Relaxed crystal structures

GaSnTe (R-3m), relaxed in r2SCAN+rVV10:
{"group": "R-3m", "cell": {"a": 4.298, "c": 36.19}, "sites": [["Ga", "6c", 0, 0, 0.2459], ["Sn", "6c", 0, 0, 0.3179], ["Te", "6c", 0, 0, 0.1193]]}

InSnTe (R-3m), relaxed in r2SCAN+rVV10:
{"group": "R-3m", "cell": {"a": 4.45, "c": 37.615}, "sites": [["In", "6c", 0, 0, 0.2454], ["Sn", "6c", 0, 0, 0.3197], ["Te", "6c", 0, 0, 0.1224]]}

NaBiSn2Te4 (P4/mmm), relaxed in r2SCAN+rVV10:
{"group": "P4/mmm", "cell": {"a": 6.292, "c": 6.316}, "sites": [["Bi", "1a", 0, 0, 0], ["Na", "1c", 0.5, 0.5, 0], ["Sn", "2e", 0, 0.5, 0.5], ["Te", "2f", 0, 0.5, 0], ["Te", "1b", 0, 0, 0.5], ["Te", "1d", 0.5, 0.5, 0.5]]}

NaCaBiSnTe4 (Pmmm), relaxed in r2SCAN+rVV10:
{"group": "Pmmm", "cell": {"a": 6.308, "b": 6.303, "c": 6.322}, "sites": [["Bi", "1a", 0, 0, 0], ["Na", "1f", 0.5, 0.5, 0], ["Sn", "1g", 0, 0.5, 0.5], ["Ca", "1d", 0.5, 0, 0.5], ["Te", "1b", 0.5, 0, 0], ["Te", "1e", 0, 0.5, 0], ["Te", "1c", 0, 0, 0.5], ["Te", "1h", 0.5, 0.5, 0.5]]}

CaPb2SnTe4 (P4/mmm), relaxed in r2SCAN+rVV10:
{"group": "P4/mmm", "cell": {"a": 6.426, "c": 6.424}, "sites": [["Sn", "1a", 0, 0, 0], ["Ca", "1c", 0.5, 0.5, 0], ["Pb", "2e", 0, 0.5, 0.5], ["Te", "2f", 0, 0.5, 0], ["Te", "1b", 0, 0, 0.5], ["Te", "1d", 0.5, 0.5, 0.5]]}

CaPbMgSnTe4 (Pmmm), relaxed in r2SCAN+rVV10:
{"group": "Pmmm", "cell": {"a": 6.3, "b": 6.302, "c": 6.302}, "sites": [["Sn", "1a", 0, 0, 0], ["Ca", "1f", 0.5, 0.5, 0], ["Pb", "1g", 0, 0.5, 0.5], ["Mg", "1d", 0.5, 0, 0.5], ["Te", "1b", 0.5, 0, 0], ["Te", "1e", 0, 0.5, 0], ["Te", "1c", 0, 0, 0.5], ["Te", "1h", 0.5, 0.5, 0.5]]}

AgPbSnSbTe4 (Pmmm), relaxed in r2SCAN:
{"group": "Pmmm", "cell": {"a": 6.275, "b": 6.266, "c": 6.277}, "sites": [["Sn", "1a", 0, 0, 0], ["Ag", "1f", 0.5, 0.5, 0], ["Pb", "1g", 0, 0.5, 0.5], ["Sb", "1d", 0.5, 0, 0.5], ["Te", "1b", 0.5, 0, 0], ["Te", "1e", 0, 0.5, 0], ["Te", "1c", 0, 0, 0.5], ["Te", "1h", 0.5, 0.5, 0.5]]}

Ca2PbSnPo3Te (Pmmm), relaxed in r2SCAN+rVV10:
{"group": "Pmmm", "cell": {"a": 6.505, "b": 6.499, "c": 6.495}, "sites": [["Sn", "1a", 0, 0, 0], ["Ca", "1f", 0.5, 0.5, 0], ["Pb", "1g", 0, 0.5, 0.5], ["Ca", "1d", 0.5, 0, 0.5], ["Po", "1b", 0.5, 0, 0], ["Te", "1e", 0, 0.5, 0], ["Po", "1c", 0, 0, 0.5], ["Po", "1h", 0.5, 0.5, 0.5]]}

CaPb2SnPo2Te2 (Pmmm), relaxed in r2SCAN+rVV10:
{"group": "Pmmm", "cell": {"a": 6.493, "b": 6.501, "c": 6.49}, "sites": [["Sn", "1a", 0, 0, 0], ["Ca", "1f", 0.5, 0.5, 0], ["Pb", "1g", 0, 0.5, 0.5], ["Pb", "1d", 0.5, 0, 0.5], ["Po", "1b", 0.5, 0, 0], ["Te", "1e", 0, 0.5, 0], ["Po", "1c", 0, 0, 0.5], ["Te", "1h", 0.5, 0.5, 0.5]]}

CaPbCdSnTe4 (Pmmm), relaxed in r2SCAN+rVV10:
{"group": "Pmmm", "cell": {"a": 6.299, "b": 6.328, "c": 6.313}, "sites": [["Sn", "1a", 0, 0, 0], ["Ca", "1f", 0.5, 0.5, 0], ["Pb", "1g", 0, 0.5, 0.5], ["Cd", "1d", 0.5, 0, 0.5], ["Te", "1b", 0.5, 0, 0], ["Te", "1e", 0, 0.5, 0], ["Te", "1c", 0, 0, 0.5], ["Te", "1h", 0.5, 0.5, 0.5]]}

CaPbSnGeTe4 (Pmmm), relaxed in r2SCAN+rVV10:
{"group": "Pmmm", "cell": {"a": 6.3, "b": 6.307, "c": 6.304}, "sites": [["Sn", "1a", 0, 0, 0], ["Ca", "1f", 0.5, 0.5, 0], ["Pb", "1g", 0, 0.5, 0.5], ["Ge", "1d", 0.5, 0, 0.5], ["Te", "1b", 0.5, 0, 0], ["Te", "1e", 0, 0.5, 0], ["Te", "1c", 0, 0, 0.5], ["Te", "1h", 0.5, 0.5, 0.5]]}

SrCa3Pb2Sn2Po6Te2 (Fmmm), relaxed in r2SCAN:
{"group": "Fmmm", "cell": {"a": 13.186, "b": 13.14, "c": 13.152}, "sites": [["Sr", "4a", 0, 0, 0], ["Ca", "4b", 0, 0, 0.5], ["Ca", "8c", 0, 0.25, 0.25], ["Sn", "8d", 0.25, 0, 0.25], ["Pb", "8e", 0.25, 0.25, 0], ["Po", "8f", 0.25, 0.25, 0.25], ["Po", "8g", 0.2547, 0, 0], ["Te", "8h", 0, 0.2544, 0], ["Po", "8i", 0, 0, 0.2545]]}

SrCa3Pb2Sn2Po6Te2 (Fmmm), relaxed in r2SCAN+rVV10:
{"group": "Fmmm", "cell": {"a": 13.101, "b": 13.057, "c": 13.069}, "sites": [["Sr", "4a", 0, 0, 0], ["Ca", "4b", 0, 0, 0.5], ["Ca", "8c", 0, 0.25, 0.25], ["Sn", "8d", 0.25, 0, 0.25], ["Pb", "8e", 0.25, 0.25, 0], ["Po", "8f", 0.25, 0.25, 0.25], ["Po", "8g", 0.2547, 0, 0], ["Te", "8h", 0, 0.2544, 0], ["Po", "8i", 0, 0, 0.2545]]}
